Relaxed surfaces of KMo5S9Se (P-1)

Miller indices refer to the conventional cell with roughly a = 8.7 Å, b = 11.9 Å, c = 8.4 Å, alpha = 104.8°, beta = 90.2°, gamma = 115.5°. A slab's termination, or an adsorbate's site, needn't be the most stable one. Unless it was free, the lattice is the bulk crystal's, which may come from another functional.

A (001) slab with H added as an adsorbate (1 H, 4 K, 20 Mo, 36 S and 4 Se atoms), relaxed in RPBE with the first 33 atoms held:
65
Lattice="8.7459 0 0 3.4598 10.8748 0 0 0 32.2865" pbc="T T F"
K 2.435 0.957 6.897
S 6.987 0.697 8.974
S 9.45 2.892 8.967
S 3.112 5.108 8.982
S 5.553 7.283 8.993
S 7.986 9.437 8.974
Se 6.278 3.975 9.228
S 3.877 1.818 9.447
S 8.717 6.163 9.371
S 11.155 8.331 9.385
S 4.861 10.489 9.431
Mo 5.35 0.098 10.639
Mo 7.793 2.247 10.611
Mo 1.453 4.486 10.62
Mo 3.902 6.678 10.637
Mo 6.366 8.841 10.649
Mo 1.788 1.698 10.773
Mo 4.194 3.927 10.788
Mo 6.633 6.064 10.767
Mo 9.071 8.184 10.756
Mo 11.511 10.339 10.768
S 3.266 0.016 12.025
S 8.119 4.35 11.958
S 10.565 6.535 11.996
S 4.27 8.701 12.02
Se 5.711 2.199 12.169
S 8.874 1.059 12.404
S 2.529 3.283 12.423
S 4.992 5.462 12.429
S 7.448 7.602 12.434
S 9.879 9.754 12.418
K 9.572 5.102 14.874
K 5.695 9.588 14.912
S 2.971 2.689 17.346
S 7.943 7.084 17.337
S 10.328 9.24 17.349
S 0.587 0.557 17.378
S 5.407 4.979 17.481
Se 6.158 1.635 17.632
S 2.308 5.973 17.75
S 8.592 3.814 17.813
S 4.766 8.196 17.815
S 7.203 10.332 17.796
Mo 1.333 2.134 19.04
Mo 3.673 4.198 19.019
Mo 6.386 6.621 19.047
Mo 8.696 8.652 19.027
Mo 11.126 10.773 18.996
Mo 2.623 8.02 19.131
Mo 4.056 1.531 19.179
Mo 6.461 3.712 19.184
Mo 8.986 5.87 19.15
Mo 5.166 10.268 19.171
S 4.178 6.35 20.224
S 7.965 2.005 20.349
S 1.707 4.211 20.438
S 6.622 8.557 20.463
Se 9.039 10.722 20.569
S 4.823 3.105 20.831
S 7.341 5.285 20.819
S 9.776 7.432 20.811
S 3.469 9.587 20.772
S 2.415 0.935 20.853
H 4.251 6.228 21.573
K 9.393 2.744 22.913

A (001) slab with H added as an adsorbate (1 H, 4 K, 20 Mo, 36 S and 4 Se atoms), relaxed in RPBE with the first 33 atoms held:
65
Lattice="8.7459 0 0 3.4598 10.8748 0 0 0 32.2865" pbc="T T F"
K 2.435 0.957 6.897
S 6.987 0.697 8.974
S 9.45 2.892 8.967
S 3.112 5.108 8.982
S 5.553 7.283 8.993
S 7.986 9.437 8.974
Se 6.278 3.975 9.228
S 3.877 1.818 9.447
S 8.717 6.163 9.371
S 11.155 8.331 9.385
S 4.861 10.489 9.431
Mo 5.35 0.098 10.639
Mo 7.793 2.247 10.611
Mo 1.453 4.486 10.62
Mo 3.902 6.678 10.637
Mo 6.366 8.841 10.649
Mo 1.788 1.698 10.773
Mo 4.194 3.927 10.788
Mo 6.633 6.064 10.767
Mo 9.071 8.184 10.756
Mo 11.511 10.339 10.768
S 3.266 0.016 12.025
S 8.119 4.35 11.958
S 10.565 6.535 11.996
S 4.27 8.701 12.02
Se 5.711 2.199 12.169
S 8.874 1.059 12.404
S 2.529 3.283 12.423
S 4.992 5.462 12.429
S 7.448 7.602 12.434
S 9.879 9.754 12.418
K 9.572 5.102 14.874
K 5.695 9.588 14.912
S 0.545 0.586 17.33
S 7.735 7.061 17.327
S 2.86 2.852 17.397
S 5.329 4.981 17.366
S 10.192 9.326 17.483
Se 6.057 1.688 17.642
S 8.473 3.827 17.745
S 2.191 6.079 17.806
S 4.628 8.202 17.821
S 7.092 10.389 17.811
Mo 7.72 0.077 19.023
Mo 1.202 2.172 19.024
Mo 3.715 4.45 19.034
Mo 6.103 6.526 19.049
Mo 8.433 8.535 19.029
Mo 8.815 5.85 19.131
Mo 3.894 1.642 19.169
Mo 6.395 3.78 19.161
Mo 11.315 8.131 19.2
Mo 5.041 10.272 19.176
Se 8.929 10.751 20.329
S 7.884 2.066 20.42
S 1.596 4.255 20.354
S 4.047 6.432 20.446
S 6.488 8.56 20.464
S 2.299 0.99 20.839
S 4.744 3.175 20.809
S 7.22 5.289 20.834
S 9.626 7.435 20.79
S 3.377 9.691 20.841
H 9.084 10.611 21.806
K 9.374 3.009 22.917

A (001) slab with H added as an adsorbate (1 H, 4 K, 20 Mo, 36 S and 4 Se atoms), relaxed in RPBE with the first 33 atoms held:
65
Lattice="8.7459 0 0 3.4598 10.8748 0 0 0 32.2865" pbc="T T F"
K 2.435 0.957 6.897
S 6.987 0.697 8.974
S 9.45 2.892 8.967
S 3.112 5.108 8.982
S 5.553 7.283 8.993
S 7.986 9.437 8.974
Se 6.278 3.975 9.228
S 3.877 1.818 9.447
S 8.717 6.163 9.371
S 11.155 8.331 9.385
S 4.861 10.489 9.431
Mo 5.35 0.098 10.639
Mo 7.793 2.247 10.611
Mo 1.453 4.486 10.62
Mo 3.902 6.678 10.637
Mo 6.366 8.841 10.649
Mo 1.788 1.698 10.773
Mo 4.194 3.927 10.788
Mo 6.633 6.064 10.767
Mo 9.071 8.184 10.756
Mo 11.511 10.339 10.768
S 3.266 0.016 12.025
S 8.119 4.35 11.958
S 10.565 6.535 11.996
S 4.27 8.701 12.02
Se 5.711 2.199 12.169
S 8.874 1.059 12.404
S 2.529 3.283 12.423
S 4.992 5.462 12.429
S 7.448 7.602 12.434
S 9.879 9.754 12.418
K 9.572 5.102 14.874
K 5.695 9.588 14.912
S 0.432 0.535 17.314
S 5.344 4.984 17.312
S 7.727 7.15 17.329
S 2.801 2.859 17.449
S 10.194 9.301 17.356
Se 5.999 1.672 17.632
S 8.447 3.847 17.731
S 4.602 8.198 17.741
S 2.157 6.078 17.77
S 7.059 10.411 17.812
Mo 1.082 2.057 18.995
Mo 3.78 4.509 19.003
Mo 6.091 6.56 19.003
Mo 8.535 8.684 18.999
Mo 10.997 10.848 19.005
Mo 6.379 3.78 19.128
Mo 8.756 5.902 19.107
Mo 11.312 8.117 19.13
Mo 4.979 10.242 19.14
Mo 3.881 1.642 19.18
S 1.566 4.228 20.185
S 7.854 2.085 20.383
S 4.025 6.433 20.432
S 6.453 8.579 20.389
Se 8.863 10.783 20.528
S 9.617 7.461 20.746
S 2.228 0.97 20.809
S 4.731 3.203 20.796
S 7.172 5.33 20.795
S 3.34 9.634 20.808
H 1.664 4.127 21.536
K 7.354 0.606 23.004

A (001) slab with OH added as an adsorbate (1 H, 4 K, 20 Mo, 1 O, 36 S and 4 Se atoms), relaxed in RPBE with the first 33 atoms held:
66
Lattice="8.7459 0 0 3.4598 10.8748 0 0 0 32.2865" pbc="T T F"
K 2.435 0.957 6.897
S 6.987 0.697 8.974
S 9.45 2.892 8.967
S 3.112 5.108 8.982
S 5.553 7.283 8.993
S 7.986 9.437 8.974
Se 6.278 3.975 9.228
S 3.877 1.818 9.447
S 8.717 6.163 9.371
S 11.155 8.331 9.385
S 4.861 10.489 9.431
Mo 5.35 0.098 10.639
Mo 7.793 2.247 10.611
Mo 1.453 4.486 10.62
Mo 3.902 6.678 10.637
Mo 6.366 8.841 10.649
Mo 1.788 1.698 10.773
Mo 4.194 3.927 10.788
Mo 6.633 6.064 10.767
Mo 9.071 8.184 10.756
Mo 11.511 10.339 10.768
S 3.266 0.016 12.025
S 8.119 4.35 11.958
S 10.565 6.535 11.996
S 4.27 8.701 12.02
Se 5.711 2.199 12.169
S 8.874 1.059 12.404
S 2.529 3.283 12.423
S 4.992 5.462 12.429
S 7.448 7.602 12.434
S 9.879 9.754 12.418
K 9.572 5.102 14.874
K 5.695 9.588 14.912
S 0.51 0.506 17.327
S 2.922 2.702 17.347
S 5.346 4.804 17.303
S 10.33 9.17 17.311
S 7.798 7.067 17.426
Se 6.082 1.551 17.557
S 4.69 8.088 17.738
S 8.54 3.769 17.759
S 2.23 5.931 17.783
S 7.147 10.293 17.831
Mo 1.278 2.08 18.984
Mo 3.717 4.263 19.008
Mo 6.063 6.301 18.982
Mo 8.764 8.683 19.019
Mo 11.073 10.737 18.975
Mo 4.031 1.538 19.145
Mo 6.428 3.614 19.108
Mo 8.868 5.816 19.15
Mo 2.644 7.981 19.129
Mo 5.001 10.155 19.119
S 6.54 8.451 20.17
S 7.915 1.944 20.316
S 1.635 4.153 20.363
S 4.107 6.307 20.429
Se 8.998 10.682 20.584
S 2.355 0.858 20.764
S 4.811 3.055 20.801
S 7.228 5.177 20.78
S 9.732 7.38 20.782
S 3.404 9.551 20.79
O 6.569 8.274 21.851
H 5.884 7.594 22.028
K 9.427 2.668 22.869

A (001) slab (4 K, 20 Mo, 36 S and 4 Se atoms), relaxed in RPBE with the first 33 atoms held:
64
Lattice="8.7459 0 0 3.4598 10.8748 0 0 0 32.2865" pbc="T T F"
K 2.435 0.957 6.897
S 6.987 0.697 8.974
S 9.45 2.892 8.967
S 3.112 5.108 8.982
S 5.553 7.283 8.993
S 7.986 9.437 8.974
Se 6.278 3.975 9.228
S 3.877 1.818 9.447
S 8.717 6.163 9.371
S 11.155 8.331 9.385
S 4.861 10.489 9.431
Mo 5.35 0.098 10.639
Mo 7.793 2.247 10.611
Mo 1.453 4.486 10.62
Mo 3.902 6.678 10.637
Mo 6.366 8.841 10.649
Mo 1.788 1.698 10.773
Mo 4.194 3.927 10.788
Mo 6.633 6.064 10.767
Mo 9.071 8.184 10.756
Mo 11.511 10.339 10.768
S 3.266 0.016 12.025
S 8.119 4.35 11.958
S 10.565 6.535 11.996
S 4.27 8.701 12.02
Se 5.711 2.199 12.169
S 8.874 1.059 12.404
S 2.529 3.283 12.423
S 4.992 5.462 12.429
S 7.448 7.602 12.434
S 9.879 9.754 12.418
K 9.572 5.102 14.874
K 5.695 9.588 14.912
S 0.565 0.5 17.364
S 2.964 2.721 17.386
S 5.425 4.9 17.371
S 7.857 7.052 17.353
S 10.313 9.194 17.354
Se 6.13 1.583 17.622
S 8.576 3.764 17.765
S 2.287 5.954 17.767
S 4.742 8.121 17.789
S 7.185 10.307 17.826
Mo 1.301 2.079 19.018
Mo 3.792 4.319 19.02
Mo 6.235 6.474 19.033
Mo 8.674 8.593 19.017
Mo 11.109 10.727 19
Mo 8.939 5.814 19.138
Mo 2.662 7.98 19.147
Mo 4.042 1.532 19.178
Mo 6.489 3.68 19.151
Mo 5.105 10.173 19.168
S 7.961 1.959 20.344
S 1.695 4.166 20.356
S 4.147 6.324 20.4
S 6.585 8.492 20.414
Se 9.021 10.68 20.557
S 2.391 0.886 20.824
S 4.852 3.082 20.815
S 7.317 5.219 20.814
S 9.753 7.375 20.791
S 3.445 9.549 20.805
K 9.389 2.845 22.891
